Relaxed structures: P6422 TaSi2(10-10) on Pm-3m CoGa(110)

3 cells of TaSi2(10-10) on 8 of CoGa(110), with [1-21-3] along [1-10]; the film is strained by −0.1% and −2.9% in the plane and +0.7% along its normal. The learned potential PET-MAD placed the film on the substrate, for up to three pairs of terminations. DFT then relaxed up to 6 Å on each side of the interface, with the rest of the substrate held and the rest of the film rigid, and the same atoms of each slab alone.

The interface (48 Co, 48 Ga, 54 Si and 27 Ta atoms), relaxed in r2SCAN+rVV10:
177
Lattice="0 8.0208 0 -11.3431 0 0 0 0 38.4" pbc="T T F"
Ga -9.927 0.001 7.451
Ga -7.092 0.001 7.451
Ga -4.256 0.001 7.451
Ga -1.42 0.001 7.451
Ga -9.927 4.011 7.451
Ga -7.092 4.011 7.451
Ga -4.256 4.011 7.451
Ga -1.42 4.011 7.451
Co -8.508 2.005 7.737
Co -5.672 2.005 7.737
Co -2.837 2.005 7.737
Co -0.001 2.005 7.737
Co -8.508 6.016 7.737
Co -5.672 6.016 7.737
Co -2.837 6.016 7.737
Co -0.001 6.016 7.737
Ga -9.926 2.003 9.626
Ga -7.09 2.003 9.626
Ga -4.254 2.003 9.626
Ga -1.419 2.003 9.626
Ga -9.926 6.014 9.626
Ga -7.09 6.014 9.626
Ga -4.254 6.014 9.626
Ga -1.419 6.014 9.626
Co -8.508 4.008 9.661
Co -5.673 4.008 9.661
Co -2.837 4.008 9.661
Co -0.001 4.008 9.661
Co -8.508 8.018 9.661
Co -5.673 8.018 9.661
Co -2.837 8.018 9.661
Co -0.001 8.018 9.661
Ga -9.926 0 11.618
Ga -7.09 0 11.618
Ga -4.254 0 11.618
Ga -1.418 0 11.618
Co -8.507 2.005 11.64
Co -5.671 2.005 11.64
Co -2.835 2.005 11.64
Co 0.001 2.005 11.64
Ga -9.926 4.01 11.618
Ga -7.09 4.01 11.618
Ga -4.254 4.01 11.618
Ga -1.418 4.01 11.618
Co -8.507 6.015 11.64
Co -5.671 6.015 11.64
Co -2.835 6.015 11.64
Co 0.001 6.015 11.64
Co -8.514 0.003 13.644
Co -5.673 0.002 13.647
Ga -7.096 2.004 13.639
Ga -4.26 1.995 13.604
Ga -1.412 1.993 13.626
Co -11.323 4.003 13.64
Co -8.526 4.017 13.639
Co -5.691 4.012 13.583
Co -2.814 4.007 13.583
Ga -7.093 6.027 13.625
Ga -4.245 6.024 13.603
Ga -1.409 6.016 13.639
Co -11.336 8.017 13.644
Co -2.832 8.018 13.647
Ga -9.914 1.999 13.65
Ga -9.935 6.021 13.65
Ga -4.252 4.011 15.525
Co -5.642 2.012 15.591
Co -2.869 1.992 15.553
Co -0.003 1.97 15.618
Ga -7.082 4.034 15.609
Ga -1.421 3.988 15.612
Co -8.502 6.05 15.616
Co -5.633 6.029 15.554
Co -2.862 6.007 15.589
Ga -9.925 -0.001 15.692
Ga -7.034 0.037 15.693
Co -8.489 2.015 15.664
Ga -9.925 4.011 15.711
Co -0.015 6.006 15.666
Ga -1.47 7.983 15.696
Ga -4.25 0 15.765
Co -2.895 3.895 17.49
Co -5.609 4.134 17.491
Ga -1.4 1.805 17.569
Co -8.412 4.072 17.65
Ga -7.105 6.217 17.562
Co -8.538 0.11 17.68
Ga -4.312 1.963 17.67
Ga -7.005 2.103 17.708
Co -0.089 3.953 17.655
Ga -1.499 5.921 17.71
Ga -4.187 6.068 17.679
Co -11.307 7.913 17.689
Ga -9.922 2.102 17.843
Ga -9.924 5.922 17.854
Co -5.819 0.159 18.759
Co -2.679 7.852 18.801
Ta -2.44 2.875 19.674
Ta -6.064 5.163 19.674
Ta -9.904 0.009 19.768
Si -8.326 4.041 19.924
Si -0.149 3.956 19.936
Si -7.609 0.921 20.041
Si -0.852 7.124 20.03
Si -4.389 1.284 20.099
Si -4.055 6.663 20.153
Si -0.492 1.474 20.814
Si -7.981 6.572 20.819
Si -4.228 4.053 21.004
Ta -9.532 2.439 21.573
Ta -6.478 2.859 21.629
Ta -1.977 5.189 21.635
Ta -10.288 5.606 21.569
Ta -2.628 0.217 21.685
Ta -5.837 7.82 21.679
Si -9.905 0.012 22.428
Si -2.339 2.7 22.404
Si -6.134 5.343 22.409
Si -7.748 1.125 23.038
Si -4.503 1.537 23.034
Si -0.166 3.828 22.997
Si -8.302 4.215 22.993
Si -3.965 6.508 23.041
Si -0.716 6.921 23.044
Ta -0.458 1.366 23.709
Ta -4.234 4.023 23.719
Ta -8.011 6.679 23.71
Si -9.542 2.449 24.319
Si -6.494 2.923 24.315
Si -1.973 5.122 24.317
Si -10.267 5.595 24.32
Si -2.699 0.255 24.365
Si -5.768 7.792 24.362
Si -9.905 0.012 25.018
Si -2.344 2.693 25.026
Si -6.125 5.351 25.028
Ta -7.69 1.14 25.78
Ta -4.558 1.557 25.783
Ta -0.128 3.813 25.78
Ta -8.339 4.231 25.783
Ta -3.909 6.487 25.78
Ta -0.777 6.904 25.783
Si -0.451 1.35 26.544
Si -4.232 4.024 26.544
Si -8.013 6.697 26.544
Si -2.62 0.226 27.177
Si -9.63 2.471 27.177
Si -6.401 2.9 27.177
Si -2.067 5.144 27.177
Si -10.182 5.573 27.177
Si -5.849 7.818 27.177
Ta -9.906 0.011 27.821
Ta -2.344 2.684 27.821
Ta -6.125 5.358 27.821
Si -7.631 1.082 28.46
Si -4.619 1.61 28.458
Si -0.068 3.756 28.46
Si -8.4 4.284 28.458
Si -3.85 6.429 28.46
Si -0.838 6.958 28.458
Si -0.452 1.346 29.261
Si -4.233 4.02 29.261
Si -8.014 6.694 29.261
Ta -2.723 0.254 29.882
Ta -9.528 2.441 29.883
Ta -6.504 2.927 29.882
Ta -1.966 5.115 29.883
Ta -10.286 5.601 29.882
Ta -5.747 7.788 29.883
Si -9.902 0.008 30.604
Si -2.34 2.682 30.604
Si -6.121 5.355 30.604
Si -7.686 0.851 31.094
Si -4.565 1.849 31.091
Si -0.124 3.525 31.094
Si -8.346 4.523 31.091
Si -3.905 6.198 31.094
Si -0.784 7.196 31.091

The strained slab of P6422 TaSi2(10-10) alone (54 Si and 27 Ta atoms), relaxed in r2SCAN+rVV10:
81
Lattice="0 8.0208 0 -11.3431 0 0 0 0 25.6" pbc="T T F"
Ta -9.892 0.01 7.088
Ta -2.33 2.684 7.088
Ta -6.111 5.357 7.088
Si -7.789 1.254 7.454
Si -4.434 1.441 7.455
Si -0.226 3.926 7.454
Si -8.214 4.114 7.455
Si -4.008 6.601 7.454
Si -0.653 6.789 7.455
Si -0.441 1.344 8.157
Si -4.223 4.017 8.157
Si -8.003 6.691 8.157
Ta -2.612 0.193 8.955
Ta -9.613 2.498 8.955
Ta -6.393 2.866 8.955
Ta -2.051 5.171 8.954
Ta -10.174 5.54 8.955
Ta -5.832 7.845 8.955
Si -9.894 0.009 9.712
Si -2.332 2.682 9.712
Si -6.113 5.356 9.712
Si -7.757 1.158 10.34
Si -4.468 1.533 10.34
Si -0.195 3.832 10.34
Si -8.249 4.207 10.34
Si -3.976 6.505 10.34
Si -0.687 6.88 10.34
Ta -0.441 1.346 11.01
Ta -4.223 4.02 11.01
Ta -8.003 6.693 11.01
Si -2.688 0.243 11.662
Si -9.538 2.449 11.662
Si -6.469 2.917 11.662
Si -1.976 5.123 11.662
Si -10.25 5.59 11.662
Si -5.757 7.797 11.662
Si -9.895 0.009 12.345
Si -2.332 2.683 12.345
Si -6.113 5.356 12.345
Ta -7.679 1.137 13.099
Ta -4.547 1.555 13.102
Ta -0.117 3.811 13.099
Ta -8.328 4.228 13.102
Ta -3.898 6.484 13.099
Ta -0.766 6.902 13.102
Si -0.441 1.348 13.863
Si -4.221 4.021 13.863
Si -8.003 6.695 13.863
Si -2.61 0.223 14.496
Si -9.619 2.468 14.496
Si -6.391 2.897 14.496
Si -2.057 5.142 14.496
Si -10.172 5.571 14.496
Si -5.838 7.815 14.496
Ta -9.896 0.008 15.14
Ta -2.334 2.682 15.14
Ta -6.115 5.356 15.14
Si -7.62 1.08 15.779
Si -4.608 1.608 15.777
Si -0.058 3.753 15.779
Si -8.389 4.282 15.777
Si -3.839 6.427 15.779
Si -0.827 6.955 15.777
Si -0.442 1.344 16.579
Si -4.223 4.018 16.579
Si -8.004 6.691 16.579
Ta -2.713 0.251 17.201
Ta -9.517 2.438 17.202
Ta -6.494 2.925 17.201
Ta -1.955 5.112 17.202
Ta -10.275 5.598 17.201
Ta -5.736 7.786 17.202
Si -9.891 0.005 17.924
Si -2.329 2.679 17.924
Si -6.11 5.353 17.924
Si -7.675 0.849 18.413
Si -4.554 1.847 18.41
Si -0.113 3.522 18.413
Si -8.335 4.52 18.41
Si -3.894 6.196 18.413
Si -0.773 7.194 18.41

The interface (48 Co, 48 Ga, 54 Si and 27 Ta atoms), relaxed in r2SCAN+rVV10:
177
Lattice="0 8.0208 0 -11.3431 0 0 0 0 38.4" pbc="T T F"
Ga -9.927 0.001 7.559
Ga -7.092 0.001 7.559
Ga -4.256 0.001 7.559
Ga -1.42 0.001 7.559
Ga -9.927 4.011 7.559
Ga -7.092 4.011 7.559
Ga -4.256 4.011 7.559
Ga -1.42 4.011 7.559
Co -8.508 2.005 7.845
Co -5.672 2.005 7.845
Co -2.837 2.005 7.845
Co -0.001 2.005 7.845
Co -8.508 6.016 7.845
Co -5.672 6.016 7.845
Co -2.837 6.016 7.845
Co -0.001 6.016 7.845
Ga -9.926 2.003 9.734
Ga -7.09 2.003 9.734
Ga -4.254 2.003 9.734
Ga -1.419 2.003 9.734
Ga -9.926 6.014 9.734
Ga -7.09 6.014 9.734
Ga -4.254 6.014 9.734
Ga -1.419 6.014 9.734
Co -8.508 4.008 9.768
Co -5.673 4.008 9.768
Co -2.837 4.008 9.768
Co -0.001 4.008 9.768
Co -8.508 8.018 9.768
Co -5.673 8.018 9.768
Co -2.837 8.018 9.768
Co -0.001 8.018 9.768
Ga -9.926 0 11.726
Ga -7.09 0 11.726
Ga -4.254 0 11.726
Ga -1.418 0 11.726
Co -8.507 2.005 11.748
Co -5.671 2.005 11.748
Co -2.835 2.005 11.748
Co 0.001 2.005 11.748
Ga -9.926 4.01 11.726
Ga -7.09 4.01 11.726
Ga -4.254 4.01 11.726
Ga -1.418 4.01 11.726
Co -8.507 6.015 11.748
Co -5.671 6.015 11.748
Co -2.835 6.015 11.748
Co 0.001 6.015 11.748
Ga -7.1 2.005 13.735
Ga -4.253 2.009 13.701
Ga -1.403 2.015 13.737
Co -5.676 4.025 13.723
Ga -9.924 6.018 13.721
Ga -7.096 6.02 13.732
Ga -4.249 6.019 13.726
Ga -1.41 6.018 13.733
Co -2.827 8.013 13.72
Co -11.341 0.008 13.751
Co -8.508 0.006 13.759
Co -5.686 0 13.751
Ga -9.926 2.011 13.754
Co -8.508 4.01 13.755
Co -2.816 4.017 13.756
Co 0 4.011 13.765
Ga -4.315 0.006 15.734
Co -5.647 2.043 15.668
Co -2.861 1.98 15.659
Ga -4.18 4.024 15.737
Co -11.322 6.017 15.704
Co -8.526 6.025 15.705
Co -5.674 6 15.704
Co -2.818 6.057 15.716
Ga -9.977 0.021 15.768
Ga -1.396 0.057 15.757
Co -8.499 1.986 15.767
Co -0.002 2.049 15.778
Ga -9.88 4.009 15.782
Ga -7.104 3.982 15.76
Ga -1.442 4.034 15.845
Ga -7.059 8.019 15.816
Co -2.99 0.034 17.664
Ga -6.904 1.935 17.736
Ga -4.261 2.026 17.729
Ga -1.635 2.125 17.729
Co -5.511 4.022 17.652
Ga -7.111 5.822 17.654
Ga -4.249 6.039 17.721
Ga -1.366 6.285 17.654
Co -8.599 7.979 17.693
Co -11.227 4.034 17.755
Ga -9.925 6.026 17.802
Ga -9.875 2.015 17.876
Co -0.046 0.199 17.973
Co -8.439 3.901 17.956
Co -2.518 4.374 18.195
Co -5.946 7.758 18.15
Si -4.272 4.246 19.591
Si -0.703 4.89 19.628
Si -7.766 7.269 19.607
Si -4.232 7.887 19.592
Si -0.372 1.719 19.727
Si -8.071 2.467 19.778
Si -8.054 4.858 20.068
Si -0.431 7.308 20.074
Si -4.237 2.059 20.457
Ta -9.613 0.571 20.847
Ta -10.2 3.568 20.864
Ta -5.81 5.926 20.871
Ta -2.673 6.228 20.86
Ta -6.403 0.93 20.959
Ta -2.078 3.195 20.958
Si -2.331 0.696 21.613
Si -6.159 3.438 21.599
Si -9.908 6.08 21.566
Si -3.996 4.55 22.329
Si -0.715 4.917 22.322
Si -7.767 7.234 22.32
Si -4.484 7.601 22.333
Si -0.198 1.876 22.355
Si -8.283 2.255 22.369
Ta -8.023 4.757 22.992
Ta -0.456 7.401 22.982
Ta -4.241 2.066 23.064
Si -9.567 0.478 23.628
Si -10.257 3.654 23.63
Si -5.784 5.843 23.626
Si -2.693 6.308 23.625
Si -6.483 0.976 23.658
Si -1.997 3.154 23.656
Si -2.34 0.715 24.303
Si -6.14 3.416 24.305
Si -9.913 6.078 24.287
Ta -0.134 1.856 25.068
Ta -8.345 2.274 25.071
Ta -3.915 4.53 25.068
Ta -0.783 4.947 25.071
Ta -7.696 7.203 25.068
Ta -4.564 7.621 25.071
Si -4.239 2.067 25.829
Si -8.02 4.741 25.829
Si -0.458 7.415 25.829
Si -9.637 0.537 26.482
Si -6.406 0.921 26.48
Si -2.075 3.21 26.482
Si -10.188 3.595 26.48
Si -5.856 5.884 26.482
Si -2.625 6.268 26.48
Ta -2.351 0.729 27.101
Ta -6.132 3.402 27.101
Ta -9.913 6.076 27.101
Si -0.116 1.815 27.803
Si -8.363 2.311 27.8
Si -3.897 4.488 27.803
Si -0.8 4.985 27.8
Si -7.678 7.162 27.803
Si -4.581 7.658 27.8
Si -4.237 2.065 28.382
Si -8.018 4.739 28.382
Si -0.456 7.412 28.382
Ta -9.598 0.515 29.187
Ta -6.442 0.942 29.183
Ta -2.036 3.189 29.187
Ta -10.223 3.616 29.183
Ta -5.817 5.862 29.187
Ta -2.661 6.29 29.183
Si -2.348 0.727 29.951
Si -6.129 3.4 29.951
Si -9.91 6.074 29.951
Si -0.051 1.843 30.674
Si -8.418 2.294 30.666
Si -3.832 4.517 30.674
Si -0.856 4.968 30.666
Si -7.613 7.19 30.674
Si -4.637 7.641 30.666
Ta -4.238 2.069 30.99
Ta -8.019 4.743 30.99
Ta -0.457 7.417 30.99

The strained slab of P6422 TaSi2(10-10) alone (54 Si and 27 Ta atoms), relaxed in r2SCAN+rVV10:
81
Lattice="0 8.0208 0 -11.3431 0 0 0 0 25.6" pbc="T T F"
Si -0.375 1.752 7.098
Si -8.055 2.454 7.098
Si -4.156 4.426 7.098
Si -0.492 5.128 7.099
Si -7.937 7.099 7.098
Si -4.274 7.802 7.098
Si -4.216 2.104 7.677
Si -7.997 4.778 7.677
Si -0.435 7.451 7.677
Ta -9.597 0.61 8.352
Ta -6.395 0.923 8.352
Ta -2.035 3.283 8.352
Ta -10.176 3.597 8.352
Ta -5.816 5.957 8.352
Ta -2.614 6.271 8.352
Si -2.325 0.766 9.01
Si -6.107 3.44 9.01
Si -9.888 6.114 9.01
Si -0.188 1.902 9.743
Si -8.243 2.305 9.744
Si -3.969 4.575 9.743
Si -0.681 4.978 9.744
Si -7.75 7.249 9.743
Si -4.462 7.652 9.744
Ta -4.216 2.104 10.436
Ta -7.997 4.777 10.436
Ta -0.435 7.451 10.436
Si -9.537 0.519 11.058
Si -6.457 1.015 11.058
Si -1.976 3.193 11.058
Si -10.238 3.689 11.058
Si -5.756 5.866 11.058
Si -2.676 6.362 11.058
Si -2.327 0.766 11.729
Si -6.108 3.44 11.729
Si -9.889 6.114 11.729
Ta -0.112 1.895 12.496
Ta -8.322 2.312 12.499
Ta -3.893 4.568 12.496
Ta -0.76 4.986 12.499
Ta -7.673 7.242 12.496
Ta -4.541 7.659 12.499
Si -4.216 2.106 13.258
Si -7.997 4.779 13.258
Si -0.435 7.453 13.258
Si -9.615 0.575 13.911
Si -6.384 0.959 13.909
Si -2.053 3.248 13.911
Si -10.165 3.633 13.909
Si -5.834 5.922 13.911
Si -2.603 6.306 13.909
Ta -2.328 0.767 14.53
Ta -6.109 3.44 14.53
Ta -9.89 6.114 14.53
Si -0.093 1.853 15.231
Si -8.34 2.349 15.229
Si -3.874 4.527 15.231
Si -0.778 5.023 15.229
Si -7.655 7.2 15.231
Si -4.559 7.697 15.229
Si -4.215 2.103 15.81
Si -7.995 4.777 15.81
Si -0.433 7.45 15.81
Ta -9.575 0.553 16.616
Ta -6.419 0.981 16.612
Ta -2.013 3.227 16.616
Ta -10.2 3.654 16.612
Ta -5.794 5.901 16.616
Ta -2.638 6.328 16.612
Si -2.326 0.765 17.38
Si -6.107 3.439 17.38
Si -9.888 6.112 17.38
Si -0.028 1.881 18.103
Si -8.396 2.332 18.095
Si -3.809 4.555 18.103
Si -0.834 5.006 18.095
Si -7.59 7.229 18.103
Si -4.615 7.679 18.095
Ta -4.215 2.108 18.419
Ta -7.996 4.781 18.419
Ta -0.434 7.455 18.419
